Relaxed structures: I41/amd Sn(100) on Fm-3m Au(110)

4 cells of Sn(100) on 6 of Au(110), with [010] along [1-10]; the film is strained by −0.4% and −3.2% in the plane and +1.3% along its normal. The learned potential PET-MAD placed the film on the substrate, for up to three pairs of terminations. DFT then relaxed up to 6 Å on each side of the interface, with the rest of the substrate held and the rest of the film rigid, and the same atoms of each slab alone.

The interface (Au48Sn32), relaxed in r2SCAN+rVV10:
80
Lattice="5.8147 0 0 0 12.3348 0 0 0 34.56" pbc="T T F"
Au 1.46 2.052 6.678
Au 4.367 2.052 6.678
Au 1.46 6.164 6.678
Au 4.367 6.164 6.678
Au 1.46 10.275 6.678
Au 4.367 10.275 6.678
Au 0.004 4.108 7.937
Au 2.912 4.108 7.937
Au 0.004 8.22 7.937
Au 2.912 8.22 7.937
Au 0.004 12.331 7.937
Au 2.912 12.331 7.937
Au 1.458 2.054 9.521
Au 4.365 2.054 9.521
Au 1.458 6.166 9.521
Au 4.365 6.166 9.521
Au 1.458 10.278 9.521
Au 4.365 10.278 9.521
Au 0.002 0.001 10.935
Au 2.909 0.001 10.935
Au 0.002 4.112 10.935
Au 2.909 4.112 10.935
Au 0.002 8.224 10.935
Au 2.909 8.224 10.935
Au 1.452 2.054 12.386
Au 4.36 2.063 12.387
Au 1.452 6.176 12.401
Au 4.359 6.176 12.406
Au 1.452 10.271 12.403
Au 4.359 10.272 12.401
Au 2.9 4.124 13.832
Au 5.814 4.124 13.832
Au 2.908 12.327 13.83
Au 5.806 12.328 13.829
Au 2.904 8.221 13.855
Au 5.809 8.221 13.855
Au 1.447 2.066 15.285
Au 4.355 2.052 15.289
Au 4.354 6.17 15.321
Au 1.447 10.271 15.301
Au 4.354 10.272 15.349
Au 1.447 6.172 15.352
Au 2.896 0.057 16.718
Au 5.812 0.056 16.718
Au 2.902 4.058 16.725
Au 5.806 4.058 16.725
Au 2.9 8.218 16.795
Au 5.805 8.217 16.795
Sn 4.354 6.063 18.325
Sn 1.447 10.375 18.263
Sn 1.448 1.2 19.022
Sn 4.354 2.901 19.014
Sn 1.447 4.254 19.096
Sn 1.446 7.236 19.071
Sn 4.354 9.211 19.058
Sn 4.355 12.189 19.082
Sn 1.451 11.029 21.404
Sn 4.356 5.508 21.565
Sn 4.359 2.475 22.041
Sn 1.451 7.966 21.96
Sn 4.358 8.564 21.959
Sn 4.358 11.677 22.043
Sn 1.451 1.69 22.066
Sn 1.449 4.825 22.052
Sn 4.36 0.135 24.925
Sn 1.456 0.878 24.923
Sn 4.36 3.219 24.925
Sn 1.456 3.962 24.923
Sn 4.36 6.302 24.925
Sn 1.456 7.045 24.923
Sn 4.36 9.386 24.925
Sn 1.456 10.129 24.923
Sn 1.443 1.644 27.836
Sn 4.351 2.468 27.844
Sn 1.443 4.727 27.836
Sn 4.351 5.551 27.844
Sn 1.443 7.811 27.836
Sn 4.351 8.635 27.844
Sn 1.443 10.895 27.836
Sn 4.351 11.719 27.844

The strained slab of I41/amd Sn(100) alone (Sn32), relaxed in r2SCAN+rVV10:
32
Lattice="5.8147 0 0 0 12.3348 0 0 0 22.4" pbc="T T F"
Sn 1.45 0.507 6.924
Sn 1.451 3.592 6.919
Sn 1.448 6.675 6.914
Sn 1.448 9.758 6.919
Sn 4.357 0.584 6.975
Sn 4.358 3.667 6.98
Sn 4.355 6.752 6.983
Sn 4.355 9.836 6.978
Sn 1.45 1.846 9.681
Sn 4.358 2.272 9.718
Sn 1.449 4.929 9.676
Sn 4.357 5.355 9.722
Sn 1.448 8.011 9.674
Sn 4.355 8.44 9.72
Sn 1.449 11.096 9.679
Sn 4.356 11.525 9.716
Sn 4.358 0.157 12.672
Sn 1.454 0.9 12.67
Sn 4.358 3.241 12.672
Sn 1.454 3.984 12.67
Sn 4.358 6.324 12.672
Sn 1.454 7.067 12.67
Sn 4.358 9.408 12.672
Sn 1.454 10.151 12.67
Sn 1.442 1.666 15.583
Sn 4.349 2.49 15.591
Sn 1.442 4.75 15.583
Sn 4.349 5.574 15.591
Sn 1.442 7.833 15.583
Sn 4.349 8.657 15.591
Sn 1.442 10.917 15.583
Sn 4.349 11.741 15.591
